Relaxed crystal structures

LaRh2Ge2 (I4/mmm), relaxed in r2SCAN+rVV10:
{"group": "I4/mmm", "cell": {"a": 4.173, "c": 10.606}, "sites": [["La", "2a", 0, 0, 0], ["Rh", "4d", 0, 0.5, 0.25], ["Ge", "4e", 0, 0, 0.3723]]}

LaOs2GeSi (I4mm), relaxed in r2SCAN+rVV10:
{"group": "I4mm", "cell": {"a": 4.249, "c": 10.076}, "sites": [["La", "2a", 0, 0, 0], ["Os", "4b", 0, 0.5, 0.2468], ["Ge", "2a", 0, 0, 0.3709], ["Si", "2a", 0, 0, 0.6411]]}

LaTcOsGe2 (I-4m2), relaxed in r2SCAN+rVV10:
{"group": "I-4m2", "cell": {"a": 4.291, "c": 10.255}, "sites": [["La", "2a", 0, 0, 0], ["Os", "2c", 0, 0.5, 0.25], ["Tc", "2d", 0, 0.5, 0.75], ["Ge", "4e", 0, 0, 0.3678]]}

LaFe2Ge2 (I4/mmm), relaxed in r2SCAN+rVV10:
{"group": "I4/mmm", "cell": {"a": 4.069, "c": 10.933}, "sites": [["La", "2a", 0, 0, 0], ["Fe", "4d", 0, 0.5, 0.25], ["Ge", "4e", 0, 0, 0.379]]}

LaFe2Ge2 (I4/mmm), relaxed in LDA:
{"group": "I4/mmm", "cell": {"a": 4.048, "c": 9.907}, "sites": [["La", "2a", 0, 0, 0], ["Fe", "4d", 0, 0.5, 0.25], ["Ge", "4e", 0, 0, 0.3596]]}

LaOs2GeSi (P4/nmm), relaxed in r2SCAN+rVV10:
{"group": "P4/nmm", "origin": 2, "cell": {"a": 4.242, "c": 10.101}, "sites": [["La", "2c", 0.25, 0.25, 0.2486], ["Os", "2a", 0.75, 0.25, 0], ["Os", "2b", 0.75, 0.25, 0.5], ["Si", "2c", 0.25, 0.25, 0.8925], ["Ge", "2c", 0.25, 0.25, 0.6239]]}

LaRuOsGe2 (I-4m2), relaxed in r2SCAN+rVV10:
{"group": "I-4m2", "cell": {"a": 4.298, "c": 10.096}, "sites": [["La", "2a", 0, 0, 0], ["Os", "2c", 0, 0.5, 0.25], ["Ru", "2d", 0, 0.5, 0.75], ["Ge", "4e", 0, 0, 0.3647]]}
